Relaxed point defects in BP (P63mc)

Each is one defect in a periodic cell, named by the atoms that it adds and removes. Nearby atoms may have rearranged, and its site needn't be the most stable one. Unless it was free, the lattice is the bulk crystal's, which may come from another functional.

One interstitial H atom (B16HP16, net moment 0.9 μB), relaxed in r2SCAN+rVV10 with the lattice free:
33
Lattice="0 5.5813 -5.2672 -6.3812 0.029 5.2975 -12.7625 11.2785 10.6554" pbc="T T T"
P -3.168 3.748 -0.729
P -4.785 6.547 -0.651
B -4.785 4.631 -0.082
P -4.785 4.254 1.8
P -3.153 1.857 1.958
P -6.405 7.595 1.974
P -8.016 10.337 1.975
H -4.785 5.756 2.322
B -6.419 3.693 2.619
B -7.931 6.564 2.641
P -6.377 3.787 4.594
P -7.972 6.59 4.619
P -9.574 9.398 4.624
P -11.166 12.27 4.683
B -6.377 1.927 5.262
B -7.982 4.731 5.262
B -9.574 7.537 5.292
B -11.166 10.363 5.265
P -9.546 7.624 7.272
P -11.166 10.364 7.269
P -12.798 13.106 7.316
P -14.316 15.976 7.302
B -9.532 3.722 7.917
B -12.799 9.461 7.919
B -11.166 6.97 8.044
B -14.402 12.203 7.969
P -12.783 9.416 9.896
P -14.361 12.23 9.947
B -12.779 7.569 10.607
B -14.351 10.371 10.59
B -15.934 13.179 10.637
B -15.915 9.49 13.217
B -17.547 12.235 13.27
